Relaxed structures: Cs2SeS2

In Cs2SeS2, a fraction x of the Se atoms was replaced by Te. Every composition used one cell of 10 atoms with 2 of these sites, and the atoms and the lattice relaxed.

Cs2SeS2 (Cmc21), relaxed in vdW-DF-cx (VASP):
{"group": "Cmc2_1", "cell": {"a": 7.575, "b": 11.092, "c": 7.913}, "sites": [["Cs", "4a", 0, 0.0711, 0.9967], ["Cs", "4a", 0, 0.4029, 0.7861], ["S", "8b", 0.2332, 0.3314, 0.16], ["Se", "4a", 0, 0.2843, 0.3247]]}

Cs2SeS2 (Cmc21), relaxed in r2SCAN+D3(BJ)-ATM (our DFT code):
{"group": "Cmc2_1", "cell": {"a": 7.712, "b": 11.134, "c": 8.089}, "sites": [["Cs", "4a", 0, 0.0699, 0.9976], ["Cs", "4a", 0, 0.3988, 0.785], ["S", "8b", 0.2282, 0.3345, 0.1626], ["Se", "4a", 0, 0.2876, 0.3194]]}

Cs2SeS2 (Cmc21), relaxed in LDA (CP2K):
{"group": "Cmc2_1", "cell": {"a": 7.422, "b": 10.924, "c": 7.718}, "sites": [["Cs", "4a", 0, 0.0715, 0.9964], ["Cs", "4a", 0, 0.4037, 0.787], ["S", "8b", 0.2368, 0.3305, 0.1585], ["Se", "4a", 0, 0.2835, 0.327]]}

Cs4TeSeS4 (Cm), relaxed in PBEsol (our DFT code):
{"group": "Cm", "cell": {"a": 11.193, "b": 7.606, "c": 7.941, "beta": 90.76}, "sites": [["Cs", "2a", 0.0735, 0, 0.9923], ["Cs", "2a", 0.0966, 0.5, 0.2969], ["Cs", "2a", 0.3991, 0, 0.7816], ["Cs", "2a", 0.4288, 0.5, 0.4927], ["S", "4b", 0.1672, 0.2597, 0.6592], ["S", "4b", 0.3316, 0.2334, 0.1558], ["Se", "2a", 0.2848, 0, 0.3149], ["Te", "2a", 0.2197, 0.5, 0.8461]]}

Cs4TeSeS4 (Cm), relaxed in vdW-DF-cx (VASP):
{"group": "Cm", "cell": {"a": 11.205, "b": 7.606, "c": 7.953, "beta": 90.27}, "sites": [["Cs", "2a", 0.0726, 0, 0.993], ["Cs", "2a", 0.0954, 0.5, 0.2968], ["Cs", "2a", 0.4004, 0, 0.7813], ["Cs", "2a", 0.4303, 0.5, 0.4906], ["S", "4b", 0.1679, 0.2588, 0.6577], ["S", "4b", 0.331, 0.2336, 0.1565], ["Se", "2a", 0.2827, 0, 0.319], ["Te", "2a", 0.2207, 0.5, 0.8457]]}

Cs4TeSeS4 (Cm), relaxed in r2SCAN+D3(BJ)-ATM (our DFT code):
{"group": "Cm", "cell": {"a": 11.251, "b": 7.757, "c": 8.142, "beta": 90.38}, "sites": [["Cs", "2a", 0.0715, 0, 0.9952], ["Cs", "2a", 0.1001, 0.5, 0.2951], ["Cs", "2a", 0.3955, 0, 0.7801], ["Cs", "2a", 0.4326, 0.5, 0.4906], ["S", "4b", 0.1635, 0.2635, 0.6611], ["S", "4b", 0.3344, 0.2279, 0.1597], ["Se", "2a", 0.2871, 0, 0.3139], ["Te", "2a", 0.2174, 0.5, 0.8382]]}

Cs4TeSeS4 (Cm), relaxed in LDA (CP2K):
{"group": "Cm", "cell": {"a": 11.041, "b": 7.475, "c": 7.764, "beta": 90.18}, "sites": [["Cs", "2a", 0.0731, 0, 0.9927], ["Cs", "2a", 0.0947, 0.5, 0.2989], ["Cs", "2a", 0.4008, 0, 0.7818], ["Cs", "2a", 0.4301, 0.5, 0.4893], ["S", "4b", 0.1685, 0.2542, 0.6552], ["S", "4b", 0.3306, 0.2364, 0.1554], ["Se", "2a", 0.2817, 0, 0.3215], ["Te", "2a", 0.2216, 0.5, 0.8492]]}

Cs2TeS2 (Cmc21), relaxed in PBEsol (our DFT code):
{"group": "Cmc2_1", "cell": {"a": 7.621, "b": 11.313, "c": 7.919}, "sites": [["Cs", "4a", 0, 0.0712, 0.9858], ["Cs", "4a", 0, 0.4022, 0.7936], ["S", "8b", 0.242, 0.3292, 0.1538], ["Te", "4a", 0, 0.2768, 0.3403]]}

Cs2TeS2 (Cmc21), relaxed in vdW-DF-cx (VASP):
{"group": "Cmc2_1", "cell": {"a": 7.627, "b": 11.316, "c": 7.965}, "sites": [["Cs", "4a", 0, 0.0707, 0.9865], ["Cs", "4a", 0, 0.4025, 0.7925], ["S", "8b", 0.242, 0.3304, 0.1537], ["Te", "4a", 0, 0.2764, 0.3411]]}

Cs2TeS2 (Cmc21), relaxed in LDA (CP2K):
{"group": "Cmc2_1", "cell": {"a": 7.512, "b": 11.162, "c": 7.775}, "sites": [["Cs", "4a", 0, 0.0711, 0.9848], ["Cs", "4a", 0, 0.4031, 0.7947], ["S", "8b", 0.2464, 0.3297, 0.1512], ["Te", "4a", 0, 0.2749, 0.3454]]}
